Relaxed structures from a DFT study of O at the Σ5 (310)[001] symmetric tilt grain boundary in bcc Mo

They can include metastable forms and reference structures, such as a clean host or a free molecule. Learned potentials proposed many of the starting structures, and made any amorphous part.

A periodic cell (Mo130O), relaxed in r2SCAN with the first 15 atoms held:
131
Lattice="7.8769 4.9818 0 -7.8769 4.9818 0 0 0 26.3914" pbc="T T T"
Mo -4.726 4.444 0
Mo -1.575 4.444 0
Mo 1.575 4.444 0
Mo 4.726 4.444 0
Mo 0 9.426 0
Mo -1.998 1.502 1.194
Mo 1.153 1.502 1.194
Mo -3.573 6.484 1.194
Mo -0.422 6.484 1.194
Mo 2.728 6.484 1.194
Mo -1.153 1.502 25.198
Mo 1.998 1.502 25.198
Mo -2.728 6.484 25.198
Mo 0.422 6.484 25.198
Mo 3.573 6.484 25.198
Mo -3.453 3.497 2.103
Mo -0.303 3.497 2.103
Mo 2.847 3.497 2.105
Mo -1.878 8.479 2.102
Mo 1.272 8.479 2.103
Mo -0.316 0.486 3.099
Mo -5.043 5.468 3.102
Mo -1.891 5.467 3.099
Mo 1.26 5.467 3.1
Mo 4.41 5.468 3.101
Mo -1.872 2.497 4.104
Mo 1.279 2.497 4.103
Mo -3.447 7.478 4.101
Mo -0.296 7.477 4.101
Mo 2.854 7.478 4.104
Mo -6.588 4.481 5.084
Mo -3.44 4.48 5.085
Mo -0.287 4.479 5.085
Mo 2.862 4.481 5.086
Mo 6.014 4.48 5.08
Mo -0.28 1.491 6.074
Mo -5.008 6.471 6.077
Mo -1.856 6.467 6.068
Mo 1.294 6.472 6.076
Mo 4.443 6.473 6.073
Mo -4.998 3.49 7.081
Mo -1.849 3.49 7.083
Mo 1.3 3.493 7.083
Mo 4.451 3.488 7.072
Mo -0.268 8.47 7.07
Mo -6.558 5.487 8.079
Mo -3.413 5.477 8.068
Mo -0.261 5.476 8.074
Mo 2.885 5.481 8.075
Mo 6.043 5.482 8.056
Mo -1.822 7.454 9.019
Mo -3.409 2.486 9.055
Mo -0.249 2.485 9.057
Mo 2.895 2.487 9.056
Mo 1.327 7.453 9.053
Mo 4.467 4.499 10.003
Mo -0.231 9.487 10.014
Mo -4.985 4.498 10.063
Mo -1.824 4.484 10.062
Mo 1.325 4.473 10.087
Mo -1.805 1.481 11.035
Mo -3.375 6.429 11.028
Mo 1.351 1.507 11.104
Mo -0.218 6.437 11.056
Mo 2.91 6.457 11.076
Mo -1.757 8.416 11.792
Mo 2.911 3.442 11.983
Mo -3.494 3.494 11.977
Mo -0.347 3.472 12.004
Mo 1.245 8.471 11.964
Mo -0.008 0.521 13.185
O 4.727 3.799 13.194
Mo -4.721 5.539 13.205
Mo -1.575 5.54 13.186
Mo 1.591 5.502 13.204
Mo 4.738 5.791 13.199
Mo -2.806 3.502 14.42
Mo 0.334 3.492 14.43
Mo -1.34 8.428 14.413
Mo 1.922 8.458 14.393
Mo 3.339 3.442 14.6
Mo -1.333 1.481 15.313
Mo 1.795 1.46 15.334
Mo 0.225 6.494 15.286
Mo -2.926 6.433 15.363
Mo 3.383 6.47 15.353
Mo -4.479 4.49 16.33
Mo -1.317 4.504 16.331
Mo 0.25 9.46 16.305
Mo 1.807 4.512 16.377
Mo 4.984 4.505 16.391
Mo -2.891 2.492 17.337
Mo 0.251 2.477 17.339
Mo -1.316 7.474 17.336
Mo 1.827 7.473 17.334
Mo 3.401 2.477 17.372
Mo -6.038 5.481 18.32
Mo -2.887 5.482 18.326
Mo 0.258 5.492 18.314
Mo 3.41 5.488 18.336
Mo 6.569 5.486 18.319
Mo -4.454 3.494 19.309
Mo -1.305 3.493 19.31
Mo 1.841 3.492 19.322
Mo 5 3.491 19.32
Mo 0.274 8.478 19.309
Mo 0.279 1.494 20.316
Mo -4.448 6.471 20.324
Mo -1.296 6.474 20.315
Mo 1.854 6.476 20.318
Mo 5.007 6.477 20.318
Mo -6.012 4.482 21.309
Mo -2.86 4.482 21.308
Mo 0.289 4.485 21.307
Mo 3.441 4.482 21.311
Mo 6.592 4.482 21.306
Mo -1.279 2.498 22.288
Mo 1.871 2.498 22.292
Mo -2.854 7.48 22.292
Mo 0.297 7.481 22.289
Mo 3.448 7.48 22.288
Mo 0.315 0.487 23.291
Mo -4.41 5.468 23.292
Mo -1.259 5.47 23.29
Mo 1.891 5.47 23.292
Mo 5.041 5.47 23.291
Mo -2.849 3.498 24.292
Mo 0.302 3.498 24.29
Mo 3.454 3.498 24.292
Mo -1.273 8.48 24.289
Mo 1.877 8.479 24.291

A slab (Mo130O), relaxed in r2SCAN with the first 15 atoms held:
131
Lattice="7.8769 4.9818 0 -7.8769 4.9818 0 0 0 37.72" pbc="T T F"
Mo -1.161 1.522 17.173
Mo 1.989 1.522 17.173
Mo -2.737 6.504 17.173
Mo 0.414 6.504 17.173
Mo 3.565 6.504 17.173
Mo -4.721 4.457 18.357
Mo -1.57 4.457 18.357
Mo 1.581 4.457 18.357
Mo 4.732 4.457 18.357
Mo 0.005 9.439 18.357
Mo -1.973 1.498 19.564
Mo 1.178 1.498 19.564
Mo -3.548 6.48 19.564
Mo -0.397 6.48 19.564
Mo 2.754 6.48 19.564
O 1.904 2.659 5.422
Mo 0.35 3.415 6.413
Mo 3.461 3.414 6.413
Mo -2.772 3.453 6.503
Mo 1.905 8.345 6.482
Mo -1.298 8.434 6.503
Mo 1.901 1.52 7.279
Mo -1.235 1.598 7.306
Mo 0.318 6.531 7.276
Mo 3.482 6.531 7.277
Mo -2.841 6.578 7.306
Mo -4.406 4.494 8.232
Mo 0.33 9.476 8.232
Mo -1.267 4.527 8.268
Mo 1.899 4.508 8.251
Mo 5.067 4.527 8.267
Mo -2.824 2.502 9.289
Mo 0.326 2.499 9.266
Mo 3.479 2.499 9.266
Mo -1.248 7.484 9.288
Mo 1.902 7.471 9.282
Mo -5.975 5.485 10.248
Mo -2.821 5.484 10.261
Mo 0.323 5.488 10.265
Mo 3.48 5.488 10.266
Mo 6.625 5.484 10.261
Mo -4.401 3.506 11.268
Mo -1.251 3.503 11.28
Mo 1.903 3.501 11.265
Mo 5.057 3.503 11.279
Mo 0.331 8.488 11.268
Mo 0.325 1.516 12.26
Mo -4.406 6.497 12.261
Mo -1.254 6.497 12.264
Mo 1.897 6.497 12.261
Mo 5.048 6.497 12.265
Mo -5.98 4.504 13.256
Mo -2.828 4.504 13.256
Mo 0.323 4.504 13.259
Mo 3.47 4.505 13.259
Mo 6.622 4.503 13.256
Mo -1.25 2.518 14.25
Mo 1.899 2.516 14.247
Mo 3.476 7.502 14.25
Mo -2.828 7.499 14.25
Mo 0.324 7.502 14.25
Mo 0.33 0.512 15.249
Mo -4.399 5.493 15.249
Mo -1.247 5.492 15.247
Mo 1.904 5.491 15.244
Mo 5.055 5.492 15.247
Mo -2.841 3.52 16.247
Mo 0.311 3.521 16.249
Mo 3.461 3.521 16.249
Mo -1.265 8.501 16.248
Mo 1.886 8.501 16.247
Mo -3.457 3.494 20.467
Mo -0.307 3.494 20.467
Mo 2.844 3.494 20.467
Mo -1.882 8.476 20.467
Mo 1.269 8.476 20.467
Mo -0.321 0.481 21.474
Mo -5.048 5.463 21.474
Mo -1.897 5.463 21.474
Mo 1.254 5.463 21.474
Mo 4.405 5.463 21.474
Mo -1.891 2.494 22.485
Mo 1.259 2.494 22.485
Mo -3.467 7.476 22.485
Mo -0.316 7.476 22.485
Mo 2.835 7.476 22.485
Mo -6.614 4.48 23.461
Mo -3.463 4.48 23.461
Mo -0.312 4.48 23.461
Mo 2.838 4.479 23.461
Mo 5.989 4.479 23.462
Mo -0.314 1.489 24.46
Mo -5.04 6.471 24.46
Mo -1.889 6.471 24.46
Mo 1.262 6.471 24.46
Mo 4.412 6.471 24.46
Mo -5.048 3.487 25.463
Mo -1.897 3.487 25.463
Mo 1.253 3.487 25.463
Mo 4.404 3.487 25.463
Mo -0.322 8.469 25.463
Mo -6.623 5.473 26.452
Mo -3.472 5.473 26.452
Mo -0.322 5.473 26.452
Mo 2.829 5.473 26.452
Mo 5.98 5.473 26.452
Mo -3.468 2.473 27.462
Mo -0.318 2.473 27.462
Mo 2.833 2.473 27.462
Mo -1.893 7.455 27.462
Mo 1.258 7.455 27.462
Mo -5.043 4.468 28.431
Mo -1.893 4.468 28.431
Mo 1.258 4.468 28.431
Mo 4.409 4.468 28.431
Mo -0.317 9.45 28.431
Mo -1.894 1.493 29.477
Mo 1.257 1.493 29.477
Mo -3.469 6.475 29.477
Mo -0.318 6.475 29.477
Mo 2.832 6.475 29.477
Mo -3.474 3.541 30.439
Mo -0.324 3.541 30.439
Mo 2.827 3.541 30.438
Mo -1.899 8.523 30.438
Mo 1.252 8.523 30.438
Mo -0.319 0.396 31.229
Mo -5.045 5.378 31.229
Mo -1.894 5.378 31.229
Mo 1.256 5.378 31.229
Mo 4.407 5.378 31.229

A slab (Mo130O), relaxed in r2SCAN with the first 15 atoms held:
131
Lattice="7.8769 4.9818 0 -7.8769 4.9818 0 0 0 37.72" pbc="T T F"
Mo -1.161 1.522 17.173
Mo 1.989 1.522 17.173
Mo -2.737 6.504 17.173
Mo 0.414 6.504 17.173
Mo 3.565 6.504 17.173
Mo -4.721 4.457 18.357
Mo -1.57 4.457 18.357
Mo 1.581 4.457 18.357
Mo 4.732 4.457 18.357
Mo 0.005 9.439 18.357
Mo -1.973 1.498 19.564
Mo 1.178 1.498 19.564
Mo -3.548 6.48 19.564
Mo -0.397 6.48 19.564
Mo 2.754 6.48 19.564
Mo -2.828 3.41 6.492
Mo 0.323 3.41 6.492
Mo 3.474 3.411 6.492
Mo -1.252 8.392 6.492
Mo 1.898 8.392 6.492
Mo -1.256 1.574 7.281
Mo 1.895 1.574 7.281
Mo -2.831 6.556 7.281
Mo 0.32 6.556 7.281
Mo 3.471 6.556 7.281
Mo -4.407 4.508 8.245
Mo -1.257 4.508 8.245
Mo 1.894 4.508 8.245
Mo 5.045 4.508 8.245
Mo 0.319 9.49 8.245
Mo -2.829 2.501 9.289
Mo 0.322 2.501 9.289
Mo 3.473 2.501 9.289
Mo -1.253 7.483 9.289
Mo 1.897 7.483 9.289
Mo -5.98 5.489 10.256
Mo -2.83 5.489 10.256
Mo 0.321 5.489 10.256
Mo 3.472 5.489 10.256
Mo 6.623 5.489 10.256
Mo -4.402 3.507 11.27
Mo -1.252 3.507 11.27
Mo 1.899 3.507 11.27
Mo 5.05 3.507 11.27
Mo 0.324 8.489 11.27
Mo 0.318 1.517 12.264
Mo -4.408 6.499 12.264
Mo -1.257 6.499 12.264
Mo 1.893 6.499 12.264
Mo 5.044 6.499 12.264
Mo -5.984 4.507 13.257
Mo -2.833 4.507 13.257
Mo 0.318 4.508 13.257
Mo 3.469 4.508 13.257
Mo 6.62 4.507 13.257
Mo -1.254 2.521 14.249
Mo 1.897 2.521 14.248
Mo -2.83 7.503 14.249
Mo 0.321 7.503 14.248
Mo 3.472 7.503 14.249
Mo 0.327 0.512 15.246
Mo -4.4 5.494 15.247
Mo -1.249 5.494 15.247
Mo 1.902 5.494 15.247
Mo 5.053 5.494 15.247
Mo -2.842 3.52 16.249
Mo 0.309 3.521 16.248
Mo 3.46 3.52 16.249
Mo -1.266 8.502 16.25
Mo 1.885 8.502 16.249
Mo -3.454 3.495 20.468
Mo -0.303 3.495 20.466
Mo 2.847 3.495 20.467
Mo -1.879 8.477 20.468
Mo 1.272 8.475 20.472
Mo -0.316 0.483 21.474
Mo -5.043 5.465 21.474
Mo -1.892 5.464 21.475
Mo 1.259 5.463 21.475
Mo 4.409 5.465 21.475
Mo -1.885 2.497 22.485
Mo 1.266 2.495 22.488
Mo -3.459 7.478 22.485
Mo -0.308 7.479 22.484
Mo 2.841 7.479 22.484
Mo -6.606 4.48 23.464
Mo -3.457 4.48 23.46
Mo -0.305 4.482 23.46
Mo 2.848 4.483 23.461
Mo 5.999 4.481 23.46
Mo -0.302 1.491 24.458
Mo -5.032 6.474 24.457
Mo -1.88 6.473 24.46
Mo 1.272 6.473 24.46
Mo 4.423 6.473 24.46
Mo -5.039 3.491 25.467
Mo -1.886 3.491 25.463
Mo 1.265 3.491 25.466
Mo 4.416 3.491 25.463
Mo -0.308 8.473 25.468
Mo -3.456 5.475 26.443
Mo 5.989 5.475 26.443
Mo -6.611 5.474 26.457
Mo -0.306 5.479 26.454
Mo 2.839 5.479 26.454
Mo -3.45 2.474 27.458
Mo -0.307 2.479 27.453
Mo 2.851 2.479 27.453
Mo -1.882 7.456 27.458
Mo 1.272 7.458 27.47
Mo -1.877 4.478 28.432
Mo 1.274 4.464 28.439
Mo 4.424 4.478 28.431
Mo -5.028 4.475 28.454
Mo -0.302 9.456 28.454
Mo -1.895 1.521 29.455
Mo 1.272 1.501 29.47
Mo -3.438 6.503 29.455
Mo -0.299 6.47 29.49
Mo 2.843 6.47 29.49
Mo -0.314 3.524 30.443
Mo 2.85 3.523 30.442
Mo -3.472 3.572 30.415
Mo 1.268 8.476 30.442
Mo -1.868 8.554 30.415
Mo 1.273 5.338 31.239
Mo -1.928 5.429 31.218
Mo 4.472 5.428 31.217
Mo -0.28 0.411 31.305
Mo -5.048 5.39 31.307
O -6.603 4.634 32.299

A slab (Mo130O), relaxed in r2SCAN with the first 15 atoms held:
131
Lattice="7.8769 4.9818 0 -7.8769 4.9818 0 0 0 37.72" pbc="T T F"
Mo -1.161 1.522 17.173
Mo 1.989 1.522 17.173
Mo -2.737 6.504 17.173
Mo 0.414 6.504 17.173
Mo 3.565 6.504 17.173
Mo -4.721 4.457 18.357
Mo -1.57 4.457 18.357
Mo 1.581 4.457 18.357
Mo 4.732 4.457 18.357
Mo 0.005 9.439 18.357
Mo -1.973 1.498 19.564
Mo 1.178 1.498 19.564
Mo -3.548 6.48 19.564
Mo -0.397 6.48 19.564
Mo 2.754 6.48 19.564
O -5.985 5.274 5.473
Mo 1.898 8.627 6.44
Mo -2.844 3.38 6.504
Mo 0.276 3.467 6.482
Mo 3.521 3.467 6.481
Mo -1.236 8.361 6.505
Mo 1.899 1.523 6.988
Mo -1.271 1.582 7.318
Mo 0.324 6.529 7.291
Mo 3.471 6.528 7.291
Mo -2.813 6.565 7.318
Mo 1.896 4.477 8.243
Mo -4.388 4.497 8.286
Mo -1.257 4.503 8.251
Mo 5.049 4.504 8.253
Mo 0.302 9.478 8.288
Mo -2.819 2.483 9.303
Mo 0.317 2.505 9.276
Mo 3.478 2.505 9.277
Mo -1.26 7.465 9.304
Mo 1.899 7.477 9.263
Mo -5.978 5.513 10.222
Mo -2.817 5.485 10.282
Mo 0.326 5.487 10.259
Mo 3.471 5.488 10.26
Mo 6.614 5.485 10.281
Mo -4.4 3.507 11.272
Mo -1.246 3.503 11.27
Mo 1.901 3.5 11.266
Mo 5.047 3.503 11.27
Mo 0.325 8.489 11.271
Mo 0.319 1.515 12.262
Mo -4.409 6.498 12.263
Mo -1.255 6.492 12.269
Mo 1.894 6.496 12.258
Mo 5.043 6.492 12.269
Mo -5.983 4.507 13.244
Mo -2.837 4.5 13.266
Mo 0.319 4.502 13.256
Mo 3.47 4.502 13.257
Mo 6.625 4.501 13.266
Mo -1.253 2.519 14.246
Mo 1.898 2.514 14.25
Mo -2.83 7.499 14.246
Mo 0.323 7.498 14.25
Mo 3.472 7.498 14.251
Mo 0.328 0.509 15.245
Mo -4.398 5.49 15.246
Mo 1.903 5.489 15.245
Mo -1.248 5.49 15.252
Mo 5.054 5.489 15.252
Mo 0.31 3.518 16.248
Mo 3.461 3.518 16.249
Mo 1.886 8.502 16.244
Mo -2.84 3.517 16.253
Mo -1.264 8.499 16.254
Mo -3.454 3.494 20.467
Mo -0.303 3.494 20.467
Mo 2.847 3.494 20.466
Mo -1.879 8.476 20.467
Mo 1.272 8.476 20.467
Mo -0.317 0.481 21.474
Mo -5.043 5.463 21.474
Mo -1.892 5.463 21.474
Mo 1.258 5.463 21.474
Mo 4.409 5.464 21.474
Mo -1.885 2.495 22.485
Mo 1.266 2.495 22.485
Mo -3.46 7.477 22.485
Mo -0.309 7.477 22.485
Mo 2.842 7.477 22.485
Mo -6.606 4.48 23.461
Mo -3.455 4.481 23.461
Mo -0.304 4.48 23.461
Mo 2.847 4.481 23.461
Mo 5.997 4.48 23.461
Mo -0.304 1.49 24.46
Mo -5.03 6.472 24.459
Mo -1.88 6.472 24.459
Mo 1.271 6.472 24.459
Mo 4.422 6.472 24.46
Mo -5.037 3.488 25.462
Mo -1.886 3.488 25.462
Mo 1.265 3.488 25.462
Mo 4.415 3.488 25.462
Mo -0.311 8.47 25.462
Mo -6.611 5.474 26.452
Mo -3.46 5.474 26.452
Mo -0.309 5.474 26.452
Mo 2.842 5.474 26.452
Mo 5.992 5.474 26.452
Mo -3.455 2.474 27.462
Mo -0.304 2.474 27.462
Mo 2.847 2.474 27.462
Mo -1.879 7.456 27.462
Mo 1.271 7.456 27.462
Mo -5.029 4.47 28.431
Mo -1.879 4.47 28.431
Mo 1.272 4.47 28.431
Mo 4.423 4.47 28.431
Mo -0.303 9.451 28.431
Mo -1.879 1.495 29.476
Mo 1.272 1.495 29.476
Mo -3.454 6.476 29.476
Mo -0.303 6.477 29.476
Mo 2.847 6.477 29.476
Mo -3.459 3.542 30.438
Mo -0.308 3.542 30.438
Mo 2.843 3.542 30.438
Mo -1.883 8.524 30.438
Mo 1.267 8.524 30.438
Mo -0.303 0.398 31.229
Mo -5.029 5.379 31.228
Mo -1.879 5.38 31.228
Mo 1.272 5.379 31.228
Mo 4.423 5.38 31.228

A slab (Mo129O), relaxed in r2SCAN with the first 15 atoms held:
130
Lattice="7.8769 4.9818 0 -7.8769 4.9818 0 0 0 37.72" pbc="T T F"
Mo -1.161 1.522 17.173
Mo 1.989 1.522 17.173
Mo -2.737 6.504 17.173
Mo 0.414 6.504 17.173
Mo 3.565 6.504 17.173
Mo -4.721 4.457 18.357
Mo -1.57 4.457 18.357
Mo 1.581 4.457 18.357
Mo 4.732 4.457 18.357
Mo 0.005 9.439 18.357
Mo -1.973 1.498 19.564
Mo 1.178 1.498 19.564
Mo -3.548 6.48 19.564
Mo -0.397 6.48 19.564
Mo 2.754 6.48 19.564
Mo -2.823 3.407 6.492
Mo 0.327 3.407 6.492
Mo 3.478 3.407 6.492
Mo -1.248 8.389 6.492
Mo 1.903 8.389 6.492
Mo -1.251 1.571 7.281
Mo 1.899 1.571 7.282
Mo -2.827 6.553 7.282
Mo 0.324 6.553 7.281
Mo 3.475 6.553 7.281
Mo -4.403 4.505 8.245
Mo -1.252 4.505 8.245
Mo 1.898 4.505 8.245
Mo 5.049 4.505 8.245
Mo 0.323 9.487 8.245
Mo -2.825 2.498 9.289
Mo 0.326 2.498 9.289
Mo 3.477 2.498 9.289
Mo -1.25 7.48 9.289
Mo 1.901 7.48 9.289
Mo -5.977 5.487 10.256
Mo -2.826 5.487 10.256
Mo 0.325 5.487 10.256
Mo 3.475 5.487 10.256
Mo 6.626 5.487 10.256
Mo -4.399 3.505 11.27
Mo -1.248 3.505 11.27
Mo 1.902 3.505 11.27
Mo 5.053 3.505 11.27
Mo 0.327 8.487 11.27
Mo 0.321 1.515 12.264
Mo -4.405 6.497 12.264
Mo -1.255 6.497 12.264
Mo 1.896 6.497 12.265
Mo 5.047 6.497 12.265
Mo -5.981 4.506 13.257
Mo -2.83 4.506 13.257
Mo 0.32 4.506 13.257
Mo 3.471 4.506 13.257
Mo 6.622 4.506 13.257
Mo -1.252 2.52 14.249
Mo 1.898 2.519 14.249
Mo -2.828 7.501 14.248
Mo 0.323 7.502 14.248
Mo 3.474 7.501 14.248
Mo 0.328 0.511 15.247
Mo -4.398 5.492 15.247
Mo -1.248 5.493 15.247
Mo 1.904 5.493 15.247
Mo 5.055 5.493 15.247
Mo -2.84 3.52 16.25
Mo 0.31 3.52 16.249
Mo 3.461 3.519 16.248
Mo -1.265 8.502 16.249
Mo 1.886 8.502 16.249
Mo -3.456 3.493 20.468
Mo -0.304 3.494 20.468
Mo 2.847 3.494 20.471
Mo -1.881 8.475 20.465
Mo 1.269 8.476 20.471
Mo -0.319 0.481 21.474
Mo -5.044 5.463 21.474
Mo -1.895 5.462 21.475
Mo 1.256 5.462 21.475
Mo 4.407 5.463 21.474
Mo -1.888 2.494 22.488
Mo 1.26 2.493 22.478
Mo -3.464 7.476 22.485
Mo -0.313 7.476 22.485
Mo 2.839 7.474 22.479
Mo -6.611 4.481 23.466
Mo -3.461 4.477 23.462
Mo -0.309 4.476 23.462
Mo 2.843 4.481 23.466
Mo 5.993 4.477 23.463
Mo -0.311 1.486 24.459
Mo -5.036 6.47 24.461
Mo -1.885 6.472 24.46
Mo 1.266 6.471 24.462
Mo 4.419 6.468 24.459
Mo -5.04 3.482 25.446
Mo 1.255 3.483 25.445
Mo -1.892 3.485 25.483
Mo 4.411 3.486 25.463
Mo -0.319 8.467 25.462
Mo -3.466 5.474 26.442
Mo -0.317 5.474 26.442
Mo -6.614 5.475 26.463
Mo 2.832 5.474 26.462
Mo 5.986 5.472 26.461
Mo -3.466 2.495 27.459
Mo -0.308 2.495 27.458
Mo 2.841 2.469 27.459
Mo -1.887 7.444 27.477
Mo 1.261 7.452 27.459
Mo -5.035 4.457 28.402
Mo 1.261 4.458 28.401
Mo 4.413 4.469 28.425
Mo -0.311 9.451 28.425
Mo -1.886 4.493 28.476
Mo -3.479 6.459 29.444
Mo -0.297 6.459 29.445
Mo -1.888 1.458 29.461
Mo 1.254 1.504 29.487
Mo 2.846 6.487 29.487
Mo -3.491 3.543 30.439
Mo -0.298 3.545 30.438
Mo 2.849 3.55 30.42
Mo 1.244 8.531 30.421
Mo -1.892 8.49 30.452
Mo -0.352 0.31 31.241
Mo 4.452 5.292 31.241
Mo -5.053 5.43 31.192
Mo 1.274 5.43 31.191
O -1.89 2.63 31.328

A slab (Mo130O), relaxed in r2SCAN with the first 15 atoms held:
131
Lattice="7.8769 4.9818 0 -7.8769 4.9818 0 0 0 37.72" pbc="T T F"
Mo -1.161 1.522 17.173
Mo 1.989 1.522 17.173
Mo -2.737 6.504 17.173
Mo 0.414 6.504 17.173
Mo 3.565 6.504 17.173
Mo -4.721 4.457 18.357
Mo -1.57 4.457 18.357
Mo 1.581 4.457 18.357
Mo 4.732 4.457 18.357
Mo 0.005 9.439 18.357
Mo -1.973 1.498 19.564
Mo 1.178 1.498 19.564
Mo -3.548 6.48 19.564
Mo -0.397 6.48 19.564
Mo 2.754 6.48 19.564
O -1.25 5.188 6.316
Mo 3.496 3.327 6.469
Mo -2.8 3.527 6.518
Mo 0.298 3.525 6.516
Mo 1.882 8.309 6.471
Mo -1.248 8.773 6.46
Mo -2.801 6.535 7.21
Mo 0.296 6.534 7.209
Mo -1.252 1.52 7.272
Mo 1.904 1.559 7.276
Mo 3.468 6.539 7.276
Mo -4.403 4.495 8.25
Mo 1.897 4.495 8.249
Mo -1.253 4.469 8.348
Mo 5.038 4.497 8.264
Mo 0.334 9.478 8.265
Mo -1.25 7.492 9.232
Mo -2.843 2.483 9.284
Mo 0.343 2.483 9.285
Mo 3.477 2.475 9.286
Mo 1.9 7.456 9.288
Mo -5.969 5.477 10.271
Mo -2.831 5.493 10.253
Mo 0.332 5.494 10.255
Mo 3.47 5.475 10.272
Mo 6.627 5.49 10.256
Mo -4.4 3.5 11.267
Mo -1.248 3.492 11.28
Mo 1.904 3.5 11.267
Mo 5.051 3.496 11.267
Mo 0.331 8.478 11.267
Mo 0.323 1.507 12.268
Mo -4.406 6.487 12.268
Mo -1.254 6.497 12.254
Mo 1.897 6.487 12.268
Mo 5.046 6.49 12.268
Mo -5.981 4.494 13.263
Mo -2.83 4.5 13.256
Mo 0.322 4.499 13.257
Mo 3.473 4.494 13.263
Mo 6.623 4.503 13.252
Mo 1.9 2.513 14.246
Mo -2.824 7.495 14.25
Mo 0.322 7.495 14.25
Mo 3.474 7.495 14.246
Mo -1.251 2.513 14.253
Mo 0.329 0.505 15.249
Mo -1.246 5.489 15.245
Mo 5.055 5.488 15.249
Mo -4.396 5.488 15.251
Mo 1.904 5.488 15.251
Mo -2.84 3.518 16.249
Mo 0.312 3.518 16.25
Mo -1.265 8.5 16.245
Mo 3.462 3.517 16.251
Mo 1.887 8.498 16.251
Mo -3.456 3.493 20.467
Mo -0.306 3.493 20.467
Mo 2.845 3.493 20.467
Mo -1.881 8.475 20.467
Mo 1.27 8.475 20.466
Mo -0.32 0.48 21.474
Mo -5.046 5.462 21.474
Mo -1.896 5.462 21.474
Mo 1.255 5.462 21.474
Mo 4.406 5.462 21.474
Mo -1.89 2.493 22.485
Mo 1.261 2.494 22.485
Mo -3.465 7.475 22.485
Mo -0.314 7.475 22.485
Mo 2.836 7.475 22.485
Mo -6.612 4.478 23.461
Mo -3.461 4.478 23.462
Mo -0.31 4.478 23.461
Mo 2.841 4.478 23.461
Mo 5.991 4.478 23.461
Mo -0.311 1.488 24.46
Mo -5.037 6.47 24.46
Mo -1.887 6.47 24.46
Mo 1.264 6.47 24.46
Mo 4.415 6.47 24.46
Mo -5.045 3.485 25.463
Mo -1.894 3.485 25.463
Mo 1.257 3.485 25.463
Mo 4.407 3.485 25.463
Mo -0.319 8.467 25.463
Mo -6.62 5.471 26.452
Mo -3.469 5.471 26.452
Mo -0.318 5.471 26.452
Mo 2.833 5.471 26.452
Mo 5.983 5.471 26.453
Mo -3.465 2.471 27.462
Mo -0.314 2.471 27.462
Mo 2.837 2.471 27.462
Mo -1.889 7.453 27.462
Mo 1.262 7.453 27.462
Mo -5.04 4.466 28.431
Mo -1.889 4.466 28.431
Mo 1.262 4.466 28.431
Mo 4.413 4.466 28.431
Mo -0.314 9.448 28.431
Mo -1.89 1.491 29.477
Mo 1.261 1.491 29.477
Mo -3.465 6.473 29.477
Mo -0.314 6.473 29.477
Mo 2.836 6.473 29.477
Mo -3.471 3.538 30.439
Mo -0.32 3.538 30.439
Mo 2.831 3.538 30.439
Mo -1.895 8.52 30.439
Mo 1.256 8.52 30.439
Mo -0.315 0.393 31.229
Mo -5.042 5.375 31.229
Mo -1.891 5.375 31.229
Mo 1.26 5.375 31.229
Mo 4.411 5.375 31.229
